Relaxed point defects in Nb5Si2As (I4/mcm)

Each is one defect in a periodic cell, named by the atoms that it adds and removes. Nearby atoms may have rearranged, and its site needn't be the most stable one. Unless it was free, the lattice is the bulk crystal's, which may come from another functional.

One interstitial He atom (As8HeNb40Si16), relaxed in r2SCAN with the lattice free:
65
Lattice="6.6117 6.6117 0 6.6117 -6.6117 0 0 -6.6116 -11.9277" pbc="T T T"
Nb 11.076 -7.77 -10.254
Nb 8.765 -5.459 -10.255
Nb 5.538 -10.997 -10.161
Nb 7.691 -8.844 -10.161
Nb 4.395 -7.701 -10.171
Nb 2.222 -5.528 -10.171
Nb 5.53 -4.394 -10.183
Nb 7.7 -2.224 -10.183
As 6.602 -6.615 -8.95
He 9.919 -6.613 -8.948
As 3.309 -3.322 -8.949
As 9.921 -3.296 -8.95
As 6.628 -0.003 -8.949
Nb 5.53 -8.836 -7.715
Nb 4.396 -5.529 -7.727
Nb 1.088 -4.393 -7.714
Nb 7.692 -4.385 -7.737
Nb 5.539 -2.233 -7.737
Nb 8.835 -1.09 -7.727
Nb 8.766 -7.771 -7.644
Nb 11.077 -5.46 -7.644
Si 4.165 -7.47 -5.966
Nb 6.611 -6.616 -5.961
Si 2.454 -5.759 -5.966
Si 9.062 -5.755 -5.968
Si 5.755 -4.168 -5.968
Nb 3.308 -3.312 -5.961
Nb 9.922 -3.305 -5.961
Si 7.474 -2.449 -5.968
Si 4.169 -0.863 -5.968
Nb 6.618 -0.002 -5.961
Si 0.847 -2.464 -5.921
Si 5.771 2.459 -5.921
Nb 4.398 -5.525 -4.208
Nb 7.703 -4.397 -4.216
Nb 5.527 -2.22 -4.215
Nb 12.129 -2.211 -4.2
Nb 2.228 -1.083 -4.197
Nb 8.831 -1.092 -4.208
Nb 4.39 1.078 -4.197
Nb 7.713 2.205 -4.2
As 6.615 -6.607 -2.985
As 3.316 -3.309 -2.985
As 9.913 -3.309 -2.985
As 6.615 -0.01 -2.985
Nb 5.526 -4.397 -1.755
Nb 7.703 -2.22 -1.755
Nb 4.398 -1.092 -1.762
Nb 11.001 -1.083 -1.774
Nb 2.22 1.086 -1.762
Nb 8.84 1.078 -1.774
Nb 5.517 2.206 -1.771
Nb 7.712 4.401 -1.771
Si 7.474 -4.168 -0.002
Nb 3.308 -3.305 -0.011
Si 5.755 -2.449 -0.002
Si 2.453 -0.858 -0.004
Si 9.061 -0.862 -0.002
Nb 0.006 -0.004 -0.01
Nb 6.611 -0.001 -0.011
Si 4.164 0.853 -0.004
Si 10.78 0.857 -0.002
Si 7.459 2.459 -0.049
Nb 3.31 3.3 -0.01
Si 5.77 4.147 -0.048
